Monoclinic Zn3AsCl2I from first principles

Zn3AsCl2I was derived from Zn3PCl2I (Pm; itself a constructed crystal) by replacing P by As.

We optimised the atoms and lattice with plane-wave r2SCAN in our DFT code, keeping the symmetry. We then ran the hybrid HSE06 (our DFT code) on the result. For comparison we relaxed it with PBEsol (our DFT code).

Computing times, on virtual CPUs of a shared AMD EPYC server
Method | k-points | One run
r2SCAN (our DFT code) | 4×6×4 | 70 s on 1 CPU
PBEsol (our DFT code) | 4×6×4 | 41 s on 1 CPU
GLLB-SC (GPAW) | 4×6×4 | not given
TASK (GPAW) | 4×6×4 | not given
HSE06 (our DFT code) | 2×4×2 | 52 s on 1 CPU
DD-RSH-CAM (our DFT code) | 2×4×2 | 68 s on 1 CPU
One run is the wall time to compute the 7-atom cell from scratch, at fixed geometry with those k-points, plus any analysis of its bands, orbitals and charges, which differs between methods. One run of DD-RSH-CAM (our DFT code) leaves out the run for its permittivity.

Spin-orbit coupling is left out of the properties listed below, though the crystal holds I. The formation energy's elemental references include the I2 molecule.

Property | r2SCAN | HSE06 | PBEsol
Band gap (eV) | 1.73 | 2.26 | 1.20
Formation energy (eV/atom) | −0.853 | n/a | −0.697
Volume per atom (Å³) | 27.27 | n/a | 26.67
Mean static permittivity | 9.0 | n/a | n/a
Bulk modulus (GPa) | n/a | n/a | 27
Harmonic-mean electron mass (m_e) | 0.231 | n/a | 0.194

In r2SCAN the gap is direct. The hybrid DD-RSH-CAM in our DFT code disagrees on the band gap, giving 3.02 eV.

At 0 K, r2SCAN finds no imaginary vibration at the zone centre.

data_Zn3AsCl2I
_symmetry_space_group_name_H-M 'Pm'
_symmetry_Int_Tables_number 6
_cell_length_a 6.774
_cell_length_b 4.121
_cell_length_c 6.862
_cell_angle_alpha 90
_cell_angle_beta 94.71
_cell_angle_gamma 90
loop_
_atom_site_label
_atom_site_fract_x
_atom_site_fract_y
_atom_site_fract_z
As1 0.6996 0 0.1379
Cl1 0.0357 0 0.6646
Cl2 0.1985 0.5 0.0814
Zn1 0.0043 0 0.9963
Zn2 0.7343 0 0.484
Zn3 0.5556 0.5 0.032
I1 0.5226 0.5 0.623